Relaxed structures from a DFT study of these cases:
- RuO4 adsorbed on a full inhibitor layer of ethanol (bound by EtOH → C2H5O* + ½ H2; 6.7 per nm²) on bare TiN(100)
- the reaction RuO4 → RuO3* + O* at a full inhibitor layer of ethanol (bound by EtOH → C2H5O* + ½ H2; 6.7 per nm²) on bare TiN(100)
- RuO4 adsorbed on a full inhibitor layer of ethanol (bound by EtOH → C2H5O* + ½ H2; 6.7 per nm²), less one molecule per cell, on bare TiN(100)

They can include metastable forms and reference structures, such as a clean host or a free molecule. Learned potentials proposed many of the starting structures, and made any amorphous part.

A slab (C24H60N80O16RuTi80), relaxed in r2SCAN+rVV10 with the first 80 atoms held:
261
Lattice="13.3585 0 0 0 13.3585 0 0 0 27.5" pbc="T T F"
N 0 0 6
N 6.679 0 6
Ti 4.676 0.668 6
Ti 11.355 0.668 6
N 2.672 1.336 6
N 9.351 1.336 6
Ti 0.668 2.004 6
Ti 7.347 2.004 6
N 5.343 2.672 6
N 12.023 2.672 6
Ti 3.34 3.34 6
Ti 10.019 3.34 6
N 1.336 4.008 6
N 8.015 4.008 6
Ti 6.011 4.676 6
Ti 12.691 4.676 6
N 4.008 5.343 6
N 10.687 5.343 6
Ti 2.004 6.011 6
Ti 8.683 6.011 6
N 0 6.679 6
N 6.679 6.679 6
Ti 4.676 7.347 6
Ti 11.355 7.347 6
N 2.672 8.015 6
N 9.351 8.015 6
Ti 0.668 8.683 6
Ti 7.347 8.683 6
N 5.343 9.351 6
N 12.023 9.351 6
Ti 3.34 10.019 6
Ti 10.019 10.019 6
N 1.336 10.687 6
N 8.015 10.687 6
Ti 6.011 11.355 6
Ti 12.691 11.355 6
N 4.008 12.023 6
N 10.687 12.023 6
Ti 2.004 12.691 6
Ti 8.683 12.691 6
Ti 0 0 8.112
Ti 6.679 0 8.112
N 4.676 0.668 8.112
N 11.355 0.668 8.112
Ti 2.672 1.336 8.112
Ti 9.351 1.336 8.112
N 0.668 2.004 8.112
N 7.347 2.004 8.112
Ti 5.343 2.672 8.112
Ti 12.023 2.672 8.112
N 3.34 3.34 8.112
N 10.019 3.34 8.112
Ti 1.336 4.008 8.112
Ti 8.015 4.008 8.112
N 6.011 4.676 8.112
N 12.691 4.676 8.112
Ti 4.008 5.343 8.112
Ti 10.687 5.343 8.112
N 2.004 6.011 8.112
N 8.683 6.011 8.112
Ti 0 6.679 8.112
Ti 6.679 6.679 8.112
N 4.676 7.347 8.112
N 11.355 7.347 8.112
Ti 2.672 8.015 8.112
Ti 9.351 8.015 8.112
N 0.668 8.683 8.112
N 7.347 8.683 8.112
Ti 5.343 9.351 8.112
Ti 12.023 9.351 8.112
N 3.34 10.019 8.112
N 10.019 10.019 8.112
Ti 1.336 10.687 8.112
Ti 8.015 10.687 8.112
N 6.011 11.355 8.112
N 12.691 11.355 8.112
Ti 4.008 12.023 8.112
Ti 10.687 12.023 8.112
N 2.004 12.691 8.112
N 8.683 12.691 8.112
N 0.008 0.003 10.243
Ti 4.669 0.645 10.226
Ti 11.345 0.657 10.216
N 9.351 1.332 10.239
Ti 0.665 2.042 10.217
Ti 7.352 1.997 10.221
N 5.34 2.672 10.247
N 12.015 2.66 10.233
Ti 3.313 3.327 10.242
Ti 10.034 3.372 10.218
Ti 6.037 4.696 10.204
Ti 8.67 5.983 10.215
N 6.682 6.685 10.246
N 13.356 6.67 10.192
Ti 4.67 7.314 10.215
N 9.347 8.017 10.24
Ti 7.324 8.698 10.2
N 5.335 9.357 10.233
Ti 3.342 10.029 10.222
Ti 10.035 10.046 10.215
N 1.336 10.703 10.238
Ti 12.66 11.324 10.209
Ti 6.022 11.392 10.218
Ti 8.682 12.647 10.213
Ti 2.053 12.749 10.201
N 6.684 0.005 10.26
N 2.673 1.35 10.26
N 1.327 4.02 10.274
N 8.02 4 10.254
Ti 12.688 4.7 10.325
N 4.001 5.334 10.259
N 10.689 5.35 10.263
Ti 1.953 6.019 10.317
Ti 11.413 7.325 10.272
N 2.666 8.012 10.275
Ti 0.642 8.624 10.272
N 12.024 9.339 10.263
N 8.014 10.681 10.255
N 4.013 12.023 10.264
N 10.688 12.019 10.256
Ti 0.001 0.021 12.2
Ti 9.339 1.317 12.204
Ti 5.362 2.653 12.212
N 12.617 4.533 12.239
Ti 9.304 8.032 12.193
Ti 5.342 9.343 12.204
Ti 1.347 10.731 12.201
N 11.353 0.644 12.283
N 4.686 0.684 12.317
N 0.655 1.999 12.32
N 7.354 1.996 12.297
N 3.355 3.318 12.298
N 10.009 3.317 12.286
N 6.031 4.665 12.297
N 8.692 6.024 12.28
N 4.697 7.354 12.269
N 11.215 7.407 12.259
N 7.33 8.695 12.285
N 0.738 8.828 12.256
N 3.328 10.02 12.31
N 10.029 9.998 12.294
N 6.013 11.348 12.296
N 12.71 11.369 12.291
N 1.995 12.719 12.323
N 8.694 12.689 12.301
Ti 4.072 5.34 12.393
N 2.119 6.006 12.369
Ti 2.613 8.042 12.418
Ti 1.258 4.019 12.518
Ti 8.02 4.016 12.538
Ti 6.683 6.695 12.524
Ti 12.047 9.244 12.548
Ti 4.023 12.026 12.544
Ti 11.963 2.642 12.575
Ti 10.748 5.409 12.577
Ti 8.026 10.684 12.562
Ti 10.732 12.002 12.568
Ti 6.699 13.348 12.56
Ti 2.672 1.346 12.672
O 8.047 3.878 14.35
O 1.274 4.283 14.286
O 10.758 5.418 14.337
O 6.802 6.762 14.33
O 12.238 9.383 14.335
O 6.681 0.088 14.369
O 11.953 2.543 14.377
O 3.955 5.315 14.374
O 2.821 7.859 14.367
O 7.938 10.596 14.357
O 3.943 11.915 14.352
O 10.696 12.148 14.37
O 2.654 1.347 14.469
H 4.635 3.418 14.727
Ti 1.982 5.952 14.682
H 4.23 9.305 14.691
H 0.081 10.987 14.733
H 5.852 4.701 14.833
H 4.815 7.626 14.833
H 10.247 0.683 14.99
H 8.38 1.972 15.008
H 9.786 3.052 15.034
H 8.332 7.922 15.05
H 0.803 9.364 14.99
H 6.141 1.907 15.134
C 4.825 4.442 15.093
H 8.593 6.165 15.08
C 3.986 8.298 15.069
H 6.538 9.331 15.134
C 13.25 9.965 15.113
H 2.57 10.624 15.145
H 8.925 12.853 15.104
H 4.922 0.615 15.226
H 12.534 0.769 15.219
H 0.379 2.072 15.195
C 8.709 3 15.227
O 0.431 6.866 15.19
C 7.848 6.948 15.249
H 6.17 11.066 15.247
C 5.989 0.832 15.334
C 6.971 10.323 15.336
H 2.209 12.35 15.329
C 10.002 12.999 15.251
C 12.683 1.856 15.357
C 3.017 11.608 15.355
H 2.242 2.954 15.639
C 2.72 1.976 15.733
H 12.247 5.108 15.662
C 11.197 5.412 15.664
H 11.485 7.543 15.678
H 3.772 2.146 15.973
H 10.635 4.652 16.214
C 11.028 6.776 16.302
O 2.214 5.745 16.496
H 9.981 7.027 16.452
H 1.192 0.661 16.557
C 4.671 4.474 16.598
C 3.783 8.355 16.568
C 12.866 10.054 16.572
C 6.468 0.503 16.734
C 8.405 3.336 16.673
C 7.324 6.899 16.67
C 7.588 10.345 16.72
H 11.933 10.602 16.679
H 4.478 10.842 16.737
C 3.691 11.591 16.711
C 10.382 12.736 16.693
H 7.532 0.716 16.844
H 11.169 2.216 16.848
C 12.254 2.273 16.752
H 6.524 7.626 16.814
H 2.903 8.946 16.832
H 8.408 9.628 16.787
C 2.092 1.185 16.872
H 7.345 3.215 16.888
H 3.701 4.132 16.941
H 8.682 4.367 16.896
H 6.929 5.908 16.887
H 7.978 11.336 16.944
H 4.147 12.555 16.918
H 11.45 12.887 16.855
H 12.571 3.296 16.959
H 5.442 3.83 17.029
H 4.822 5.482 16.979
Ru 0.708 6.714 17.02
H 3.66 7.358 16.98
H 4.657 8.812 17.034
H 12.735 9.066 17.012
H 10.132 11.712 16.97
H 6.306 12.808 16.954
H 0.289 10.571 17.136
H 2.776 0.455 17.293
H 8.964 2.68 17.345
H 11.496 6.777 17.293
H 9.837 0.054 17.356
H 8.114 7.118 17.391
H 5.921 1.098 17.471
H 12.692 1.619 17.506
H 6.843 10.09 17.478
H 2.972 11.366 17.502
H 1.816 1.881 17.667
O 0.21 7.216 18.508

A slab (C24H60N80O12Ti80), relaxed in r2SCAN+rVV10 with the first 80 atoms held:
256
Lattice="13.3585 0 0 0 13.3585 0 0 0 25" pbc="T T F"
N 0 0 6
N 6.679 0 6
Ti 4.676 0.668 6
Ti 11.355 0.668 6
N 2.672 1.336 6
N 9.351 1.336 6
Ti 0.668 2.004 6
Ti 7.347 2.004 6
N 5.343 2.672 6
N 12.023 2.672 6
Ti 3.34 3.34 6
Ti 10.019 3.34 6
N 1.336 4.008 6
N 8.015 4.008 6
Ti 6.011 4.676 6
Ti 12.691 4.676 6
N 4.008 5.343 6
N 10.687 5.343 6
Ti 2.004 6.011 6
Ti 8.683 6.011 6
N 0 6.679 6
N 6.679 6.679 6
Ti 4.676 7.347 6
Ti 11.355 7.347 6
N 2.672 8.015 6
N 9.351 8.015 6
Ti 0.668 8.683 6
Ti 7.347 8.683 6
N 5.343 9.351 6
N 12.023 9.351 6
Ti 3.34 10.019 6
Ti 10.019 10.019 6
N 1.336 10.687 6
N 8.015 10.687 6
Ti 6.011 11.355 6
Ti 12.691 11.355 6
N 4.008 12.023 6
N 10.687 12.023 6
Ti 2.004 12.691 6
Ti 8.683 12.691 6
Ti 0 0 8.112
Ti 6.679 0 8.112
N 4.676 0.668 8.112
N 11.355 0.668 8.112
Ti 2.672 1.336 8.112
Ti 9.351 1.336 8.112
N 0.668 2.004 8.112
N 7.347 2.004 8.112
Ti 5.343 2.672 8.112
Ti 12.023 2.672 8.112
N 3.34 3.34 8.112
N 10.019 3.34 8.112
Ti 1.336 4.008 8.112
Ti 8.015 4.008 8.112
N 6.011 4.676 8.112
N 12.691 4.676 8.112
Ti 4.008 5.343 8.112
Ti 10.687 5.343 8.112
N 2.004 6.011 8.112
N 8.683 6.011 8.112
Ti 0 6.679 8.112
Ti 6.679 6.679 8.112
N 4.676 7.347 8.112
N 11.355 7.347 8.112
Ti 2.672 8.015 8.112
Ti 9.351 8.015 8.112
N 0.668 8.683 8.112
N 7.347 8.683 8.112
Ti 5.343 9.351 8.112
Ti 12.023 9.351 8.112
N 3.34 10.019 8.112
N 10.019 10.019 8.112
Ti 1.336 10.687 8.112
Ti 8.015 10.687 8.112
N 6.011 11.355 8.112
N 12.691 11.355 8.112
Ti 4.008 12.023 8.112
Ti 10.687 12.023 8.112
N 2.004 12.691 8.112
N 8.683 12.691 8.112
Ti 4.676 0.643 10.219
Ti 11.341 0.655 10.222
N 9.349 1.333 10.241
Ti 0.647 2.003 10.198
Ti 7.354 2.005 10.226
N 5.35 2.674 10.242
N 12.017 2.657 10.237
Ti 3.34 3.325 10.223
Ti 10.043 3.364 10.225
N 1.332 4.017 10.241
Ti 6.024 4.709 10.236
N 4.007 5.337 10.24
Ti 8.676 5.977 10.224
N 13.357 6.674 10.182
Ti 4.673 7.321 10.22
N 2.666 8.029 10.249
N 9.344 8.014 10.242
Ti 7.322 8.692 10.205
N 5.334 9.359 10.235
Ti 3.34 10.031 10.231
Ti 10.03 10.043 10.22
N 1.33 10.699 10.238
Ti 12.655 11.325 10.217
Ti 6.019 11.392 10.219
Ti 2.05 12.737 10.198
Ti 8.678 12.65 10.22
N 0.002 13.344 10.232
N 6.685 0.006 10.262
N 2.676 1.347 10.261
N 8.023 4.002 10.261
Ti 12.679 4.715 10.28
N 10.689 5.349 10.279
N 6.682 6.685 10.259
Ti 11.409 7.329 10.274
Ti 0.631 8.62 10.263
N 12.018 9.34 10.264
N 8.009 10.681 10.261
N 4.011 12.024 10.263
N 10.682 12.017 10.267
Ti 1.991 6.036 10.393
Ti 13.355 0.011 12.197
Ti 9.347 1.326 12.207
Ti 5.357 2.662 12.211
Ti 1.283 3.96 12.211
Ti 9.305 8.024 12.198
Ti 5.335 9.348 12.207
Ti 1.337 10.73 12.199
N 11.35 0.645 12.296
N 4.679 0.69 12.306
N 0.663 1.993 12.287
N 7.359 2 12.302
N 3.354 3.339 12.31
N 10.038 3.322 12.311
N 12.666 4.516 12.265
N 6.051 4.66 12.338
Ti 4.076 5.337 12.349
N 8.698 6.022 12.302
N 4.682 7.361 12.316
N 11.221 7.401 12.254
N 7.325 8.691 12.286
N 0.717 8.823 12.267
N 3.328 10.034 12.322
N 10.011 9.995 12.298
N 5.999 11.355 12.305
N 12.701 11.356 12.331
N 1.992 12.716 12.32
N 8.679 12.69 12.309
N 2.025 5.978 12.391
Ti 2.605 8.054 12.351
Ti 2.68 1.353 12.53
Ti 8.021 4.029 12.548
Ti 10.784 5.372 12.524
Ti 12.05 9.234 12.537
Ti 4 12.034 12.539
Ti 12.008 2.631 12.578
Ti 6.676 6.702 12.552
Ti 8.009 10.678 12.552
Ti 10.703 11.994 12.566
Ti 6.688 13.351 12.551
O 10.967 5.437 14.346
Ti 2.187 6.03 14.286
O 6.614 0.131 14.37
O 2.573 1.568 14.383
O 12.13 2.433 14.415
O 8.101 3.902 14.374
O 3.95 5.335 14.448
O 6.83 6.804 14.38
O 2.592 7.902 14.419
O 12.14 9.177 14.367
O 7.833 10.568 14.362
O 3.844 12.021 14.375
O 10.585 12.085 14.372
H 13.3 6.762 14.469
H 0.241 4.971 14.648
H 11.896 0.446 14.894
H 2.61 3.543 14.923
H 0.185 1.046 14.995
H 6.269 2.059 14.962
H 1.023 2.77 14.991
H 9.893 3.099 14.968
H 8.727 6.308 14.977
H 8.348 8.05 14.99
H 6.368 9.28 14.972
H 3.856 9.408 14.989
H 0.624 9.725 15.046
H 2.289 10.873 15.049
H 5.93 11.012 14.971
H 1.997 12.622 15.018
H 4.871 0.953 15.054
H 8.488 2.014 15.061
H 5.827 4.844 15.094
C 13.233 5.894 15.149
C 5.955 1.031 15.218
C 12.491 1.315 15.19
C 2.092 2.597 15.184
C 8.827 3.052 15.222
H 4.613 3.554 15.214
C 7.945 7.043 15.205
H 4.498 7.768 15.205
C 6.734 10.299 15.193
C 2.756 11.857 15.234
H 8.751 12.494 15.178
C 3.603 8.393 15.314
C 12.919 9.86 15.305
H 12.692 10.935 15.256
H 9.973 0.395 15.391
C 4.791 4.627 15.363
C 9.81 12.665 15.39
C 11.741 5.647 15.464
H 11.375 6.53 16.009
H 11.673 4.776 16.131
H 0.396 6.09 16.098
C 6.289 0.747 16.67
C 12.3 1.615 16.664
C 2.314 2.286 16.654
C 8.623 3.439 16.674
C 7.553 6.95 16.667
C 3.086 8.4 16.735
C 12.671 9.336 16.708
C 7.121 10.396 16.656
H 9.99 11.012 16.742
C 3.186 11.954 16.684
C 10.195 12.083 16.734
H 7.367 0.8 16.838
C 4.495 5.023 16.79
H 12.989 8.295 16.798
H 2.231 9.069 16.836
H 1.817 1.35 16.912
H 11.244 1.786 16.882
H 3.38 2.178 16.865
H 12.855 2.513 16.946
H 7.56 3.444 16.927
H 9.028 4.436 16.858
H 7.213 5.941 16.899
H 6.749 7.652 16.9
H 11.609 9.393 16.949
H 7.934 9.709 16.893
H 3.961 11.218 16.91
H 7.446 11.409 16.892
H 11.258 12.233 16.933
H 3.59 12.947 16.886
H 5.944 13.108 16.945
H 3.44 4.866 17.037
H 4.748 6.07 16.96
H 2.779 7.398 17.049
H 12.65 0.786 17.283
H 5.803 1.474 17.328
H 9.128 2.731 17.338
H 1.909 3.076 17.293
H 8.407 7.181 17.309
H 6.266 10.153 17.293
H 3.868 8.731 17.423
H 13.223 9.928 17.443
H 2.336 11.783 17.351
H 5.085 4.416 17.481
H 9.622 12.554 17.538

A slab (C22H55N80O15RuTi80), relaxed in r2SCAN+rVV10 with the first 80 atoms held:
253
Lattice="13.3585 0 0 0 13.3585 0 0 0 25" pbc="T T F"
N 0 0 6
N 6.679 0 6
Ti 4.676 0.668 6
Ti 11.355 0.668 6
N 2.672 1.336 6
N 9.351 1.336 6
Ti 0.668 2.004 6
Ti 7.347 2.004 6
N 5.343 2.672 6
N 12.023 2.672 6
Ti 3.34 3.34 6
Ti 10.019 3.34 6
N 1.336 4.008 6
N 8.015 4.008 6
Ti 6.011 4.676 6
Ti 12.691 4.676 6
N 4.008 5.343 6
N 10.687 5.343 6
Ti 2.004 6.011 6
Ti 8.683 6.011 6
N 0 6.679 6
N 6.679 6.679 6
Ti 4.676 7.347 6
Ti 11.355 7.347 6
N 2.672 8.015 6
N 9.351 8.015 6
Ti 0.668 8.683 6
Ti 7.347 8.683 6
N 5.343 9.351 6
N 12.023 9.351 6
Ti 3.34 10.019 6
Ti 10.019 10.019 6
N 1.336 10.687 6
N 8.015 10.687 6
Ti 6.011 11.355 6
Ti 12.691 11.355 6
N 4.008 12.023 6
N 10.687 12.023 6
Ti 2.004 12.691 6
Ti 8.683 12.691 6
Ti 0 0 8.112
Ti 6.679 0 8.112
N 4.676 0.668 8.112
N 11.355 0.668 8.112
Ti 2.672 1.336 8.112
Ti 9.351 1.336 8.112
N 0.668 2.004 8.112
N 7.347 2.004 8.112
Ti 5.343 2.672 8.112
Ti 12.023 2.672 8.112
N 3.34 3.34 8.112
N 10.019 3.34 8.112
Ti 1.336 4.008 8.112
Ti 8.015 4.008 8.112
N 6.011 4.676 8.112
N 12.691 4.676 8.112
Ti 4.008 5.343 8.112
Ti 10.687 5.343 8.112
N 2.004 6.011 8.112
N 8.683 6.011 8.112
Ti 0 6.679 8.112
Ti 6.679 6.679 8.112
N 4.676 7.347 8.112
N 11.355 7.347 8.112
Ti 2.672 8.015 8.112
Ti 9.351 8.015 8.112
N 0.668 8.683 8.112
N 7.347 8.683 8.112
Ti 5.343 9.351 8.112
Ti 12.023 9.351 8.112
N 3.34 10.019 8.112
N 10.019 10.019 8.112
Ti 1.336 10.687 8.112
Ti 8.015 10.687 8.112
N 6.011 11.355 8.112
N 12.691 11.355 8.112
Ti 4.008 12.023 8.112
Ti 10.687 12.023 8.112
N 2.004 12.691 8.112
N 8.683 12.691 8.112
Ti 4.657 0.639 10.223
Ti 0.665 1.975 10.224
Ti 7.369 1.997 10.214
Ti 3.331 3.333 10.225
Ti 10.015 3.345 10.246
N 1.328 4.013 10.247
Ti 12.651 4.645 10.221
Ti 6.021 4.713 10.224
Ti 2.047 6.041 10.209
Ti 8.679 5.968 10.22
N 0.003 6.668 10.229
Ti 4.667 7.317 10.221
Ti 11.35 7.363 10.213
N 9.349 8.015 10.244
Ti 0.667 8.683 10.207
Ti 7.347 8.677 10.225
N 5.348 9.351 10.24
N 12.023 9.353 10.244
Ti 3.351 10.015 10.214
Ti 10.026 10.054 10.214
N 1.334 10.697 10.239
Ti 6.023 11.387 10.213
Ti 12.655 11.359 10.224
N 10.682 12.026 10.237
Ti 2.025 12.724 10.209
Ti 8.687 12.673 10.243
N 6.677 0.005 10.256
Ti 11.344 0.676 10.276
N 2.674 1.344 10.256
N 9.353 1.334 10.257
N 5.349 2.672 10.251
N 12.019 2.665 10.273
N 8.012 4.002 10.262
N 4.012 5.335 10.265
N 10.684 5.346 10.263
N 6.682 6.683 10.26
N 2.676 8.022 10.251
N 8.013 10.682 10.252
N 4.007 12.017 10.262
N 13.355 13.355 10.252
Ti 5.342 2.675 12.209
Ti 1.336 4.008 12.223
Ti 0.002 6.7 12.194
Ti 9.357 8.021 12.212
Ti 5.342 9.349 12.208
Ti 1.343 10.651 12.204
N 4.662 0.686 12.296
N 11.349 0.657 12.31
N 0.682 2.033 12.277
N 7.325 2.013 12.294
N 3.34 3.338 12.312
N 10.031 3.366 12.285
N 6.015 4.669 12.315
N 12.7 4.689 12.317
N 1.989 6.018 12.319
N 8.681 6.028 12.303
N 4.673 7.362 12.302
N 11.369 7.368 12.28
N 0.676 8.68 12.286
N 7.345 8.676 12.291
N 3.341 10.009 12.303
N 10.023 9.996 12.315
N 6.008 11.333 12.303
N 12.715 11.319 12.267
N 2.009 12.684 12.313
N 8.652 12.664 12.26
Ti 9.274 1.353 12.518
Ti 10.712 5.351 12.535
Ti 0.074 13.329 12.505
Ti 2.688 1.37 12.645
Ti 12.026 2.678 12.559
Ti 8.016 4.024 12.635
Ti 3.99 5.352 12.554
Ti 6.696 6.679 12.571
Ti 2.671 8.032 12.578
Ti 12.039 9.341 12.578
Ti 8.001 10.676 12.586
Ti 3.984 12.026 12.57
Ti 6.67 13.329 12.554
Ti 10.67 11.989 12.662
O 13.159 0.078 14.239
O 9.549 1.27 14.245
O 6.653 0.091 14.33
O 10.722 5.632 14.34
O 2.639 1.371 14.432
O 8.083 3.967 14.41
O 3.995 5.226 14.358
O 6.65 6.848 14.384
O 2.566 8.052 14.383
O 12.226 9.421 14.374
O 8.098 10.566 14.362
O 4.013 11.881 14.367
O 10.734 12.144 14.39
O 12.077 2.694 14.499
Ru 11.363 0.703 14.605
H 0.396 4.873 14.617
H 10.312 7.625 14.588
H 6.276 8.814 14.811
H 1.3 3.342 14.909
H 13.02 11.247 14.866
H 6.602 2.008 15.029
H 4.278 3.329 15.069
H 9.038 6.493 15.119
C 10.123 6.656 15.09
H 4.921 7.685 15.077
H 0.745 9.843 15.075
H 4.273 9.984 15.07
H 9.915 10.005 15.109
H 5.675 4.434 15.193
H 0.786 7.512 15.245
C 6.006 7.81 15.184
C 13.069 10.207 15.2
H 5.675 11.082 15.237
C 6.295 0.996 15.337
C 0.563 4.047 15.313
C 4.585 4.362 15.297
C 4.582 11.011 15.316
H 5.2 0.983 15.416
H 2.117 6.334 15.365
C 1.872 7.399 15.415
C 8.858 9.98 15.394
H 8.549 8.931 15.478
C 12.616 3.354 15.632
C 8.696 3.662 15.647
H 9.731 4.009 15.594
H 2.426 13.112 15.635
C 2.193 0.82 15.658
H 1.106 0.917 15.699
H 8.73 2.577 15.749
H 11.884 4.086 15.985
H 0.986 4.477 16.223
O 11.375 0.726 16.322
H 12.746 2.601 16.415
H 11.793 6.873 16.427
H 8.035 0.626 16.544
C 10.71 6.739 16.484
C 6.405 7.712 16.645
C 12.645 10.129 16.65
H 9.024 11.733 16.612
C 6.949 0.633 16.653
C 4.155 4.726 16.704
H 7.894 5.374 16.697
C 8.654 10.711 16.701
C 4.126 11.347 16.721
H 3.908 1.44 16.85
C 7.966 4.293 16.812
H 3.075 4.635 16.816
H 7.479 7.841 16.779
C 2.249 7.967 16.767
H 1.988 9.024 16.837
H 11.639 10.534 16.759
H 3.044 11.238 16.819
C 2.818 1.492 16.861
H 2.526 2.54 16.921
H 6.958 3.889 16.913
H 4.429 5.755 16.932
H 3.323 7.867 16.934
H 10.29 7.592 17.022
H 12.666 9.102 17.02
H 7.597 10.732 16.975
H 4.394 12.372 16.983
H 6.633 13 16.98
H 10.497 5.832 17.053
H 6.129 6.746 17.064
H 5.898 8.494 17.217
H 13.316 10.735 17.263
H 6.676 1.358 17.425
H 4.629 4.068 17.435
H 4.602 10.674 17.439
H 9.205 10.208 17.5
H 1.726 7.43 17.563
H 8.509 4.072 17.734
H 2.466 0.992 17.766
